Relaxed surfaces of CuGa7As6Te2 (P-4m2)

Miller indices refer to the conventional cell with roughly a = 4.1 Å, c = 23.2 Å. A slab's termination, or an adsorbate's site, needn't be the most stable one. Unless it was free, the lattice is the bulk crystal's, which may come from another functional.

A (001) slab (6 As, 1 Cu, 7 Ga and 2 Te atoms), relaxed in r2SCAN with the first 10 atoms held:
16
Lattice="4.0579 0 0 0 4.0579 0 0 0 35.8994" pbc="T T F"
As 0 2.029 11.697
Ga 0 0 13.102
As 2.029 0 14.503
Ga 2.029 2.029 15.904
As 0 2.029 17.305
Ga 0 0 18.707
As 2.029 0 20.108
Ga 2.029 2.029 21.509
As 0 2.029 22.91
Ga 0 0 24.311
Cu 0 0 7.332
Te 2.029 0 8.57
Ga 2.029 2.029 10.319
As 2.029 0 25.699
Ga 2.029 2.029 27.125
Te 0 2.029 28.757

A (118) slab (36 As, 6 Cu, 42 Ga and 12 Te atoms), relaxed in r2SCAN:
96
Lattice="5.7387 0 0 0 32.6035 0 0 0 24.8386" pbc="T T F"
Te 1.373 14.337 6.618
Te 1.501 18.717 6.938
As 1.484 10.074 7.065
As 1.518 22.813 7.128
As 1.506 26.787 7.195
As 1.501 2.149 7.299
As 1.505 6.111 7.271
As 1.502 30.772 7.255
Cu 0.445 16.47 7.543
Ga 0.374 12.185 7.587
Ga 0.27 20.859 7.76
Ga 0.294 8.126 7.879
Ga 0.319 24.79 7.857
Ga 0.317 28.77 7.913
Ga 0.313 0.155 7.968
Ga 0.306 4.142 7.989
Cu 2.568 14.494 8.876
Te 4.21 16.49 9.099
Ga 2.759 10.134 9.174
Te 4.108 12.415 9.23
Ga 2.793 18.685 9.247
Ga 2.77 22.726 9.274
Ga 2.767 26.74 9.324
Ga 2.759 2.142 9.427
Ga 2.751 6.139 9.406
As 4.205 20.714 9.363
As 4.2 24.733 9.406
Ga 2.767 30.742 9.381
As 4.197 0.139 9.525
As 4.191 8.144 9.459
As 4.201 28.738 9.467
As 4.193 4.139 9.557
Te 1.337 14.49 11.161
Cu 5.609 12.41 11.291
Ga 5.607 16.656 11.341
As 1.336 18.66 11.258
As 1.362 22.698 11.318
Te 1.344 10.338 11.418
Ga 5.668 20.688 11.373
Ga 5.659 24.702 11.418
As 1.359 26.707 11.372
As 1.36 30.715 11.431
Ga 5.661 0.117 11.528
As 1.353 2.128 11.484
As 1.345 6.138 11.472
Ga 5.637 8.146 11.474
Ga 5.658 28.711 11.476
Ga 5.644 4.138 11.573
Ga 2.774 18.645 13.266
Ga 2.792 22.665 13.31
Te 4.214 12.444 13.42
Ga 2.768 14.637 13.364
As 4.215 16.644 13.366
As 4.222 20.655 13.355
As 4.23 24.671 13.408
Ga 2.789 26.675 13.363
Ga 2.789 30.684 13.421
As 4.231 0.085 13.521
Ga 2.799 2.095 13.465
Ga 2.738 6.127 13.497
Cu 2.74 10.373 13.548
As 4.229 28.679 13.467
As 4.205 4.122 13.58
Te 4.206 8.293 13.678
As 1.324 18.644 15.281
As 1.327 22.644 15.314
As 1.322 14.639 15.379
Ga 5.62 16.644 15.433
Ga 5.628 20.64 15.412
As 1.331 26.648 15.371
As 1.33 30.653 15.432
As 1.336 2.069 15.475
Ga 5.637 24.644 15.458
Ga 5.636 28.646 15.515
Ga 5.639 0.056 15.565
Ga 5.663 4.098 15.592
Te 1.239 10.368 15.609
Te 1.341 6.292 15.739
Ga 5.628 12.649 15.664
Cu 5.438 8.288 15.962
Ga 3.175 18.641 16.85
Ga 3.182 22.627 16.871
Ga 3.187 26.616 16.926
Ga 3.163 14.657 16.96
Ga 3.188 30.596 16.981
Ga 3.139 1.924 17.079
Cu 3.314 6.312 17.296
Ga 3.243 10.598 17.252
As 4.37 20.633 17.54
As 4.374 16.672 17.568
As 4.371 24.614 17.583
As 4.375 28.599 17.644
As 4.388 32.573 17.71
As 4.354 12.709 17.774
Te 4.371 4.066 17.9
Te 4.243 8.445 18.221
